Relaxed crystal structures

La5Ti2O12 (C2/m), relaxed in r2SCAN:
{"group": "C2/m", "cell": {"a": 12.854, "b": 6.072, "c": 7.732, "beta": 107.27}, "sites": [["La", "2a", 0, 0, 0], ["La", "4i", 0.3054, 0, 0.6607], ["La", "4i", 0.3105, 0, 0.1463], ["Ti", "4h", 0, 0.2366, 0.5], ["O", "4i", 0.0016, 0, 0.6699], ["O", "4i", 0.4983, 0, 0.6699], ["O", "8j", 0.1554, 0.2481, 0.0789], ["O", "8j", 0.1567, 0.2635, 0.5775]]}

LaFeSi (P4/nmm), no spin, relaxed in r2SCAN:
{"group": "P4/nmm", "origin": 2, "cell": {"a": 4.08, "c": 7.251}, "sites": [["La", "2c", 0.25, 0.25, 0.304], ["Fe", "2a", 0.75, 0.25, 0], ["Si", "2c", 0.25, 0.25, 0.8501]]}

Ba2LaReO6 (Fm-3m), relaxed in r2SCAN:
{"group": "Fm-3m", "cell": {"a": 8.617}, "sites": [["Ba", "8c", 0.25, 0.25, 0.25], ["La", "4a", 0, 0, 0], ["Re", "4b", 0.5, 0.5, 0.5], ["O", "24e", 0.2727, 0, 0]]}

LaPrMn4Si4 (P4/mmm), relaxed in r2SCAN:
{"group": "P4/mmm", "cell": {"a": 4.157, "c": 10.596}, "sites": [["La", "1a", 0, 0, 0], ["Pr", "1d", 0.5, 0.5, 0.5], ["Mn", "4i", 0, 0.5, 0.2538], ["Si", "2g", 0, 0, 0.3834], ["Si", "2h", 0.5, 0.5, 0.1201]]}

LaCrAsO (P4/nmm), relaxed in r2SCAN:
{"group": "P4/nmm", "origin": 2, "cell": {"a": 4.076, "c": 9.102}, "sites": [["La", "2c", 0.25, 0.25, 0.3657], ["Cr", "2a", 0.75, 0.25, 0], ["As", "2c", 0.25, 0.25, 0.8349], ["O", "2b", 0.75, 0.25, 0.5]]}

LaMnAsO (P4/nmm), relaxed in r2SCAN:
{"group": "P4/nmm", "origin": 2, "cell": {"a": 4.118, "c": 9.075}, "sites": [["La", "2c", 0.25, 0.25, 0.3675], ["Mn", "2a", 0.75, 0.25, 0], ["As", "2c", 0.25, 0.25, 0.835], ["O", "2b", 0.75, 0.25, 0.5]]}

La2MgTiO6 (P21/c), no spin, relaxed in r2SCAN:
{"group": "P2_1/c", "cell": {"a": 5.558, "b": 5.588, "c": 9.638, "beta": 125.31}, "sites": [["Mg", "2a", 0, 0, 0], ["La", "4e", 0.2427, 0.0324, 0.7495], ["Ti", "2d", 0.5, 0, 0.5], ["O", "4e", 0.1826, 0.2086, 0.4595], ["O", "4e", 0.2498, 0.7212, 0.4578], ["O", "4e", 0.3347, 0.0174, 0.257]]}
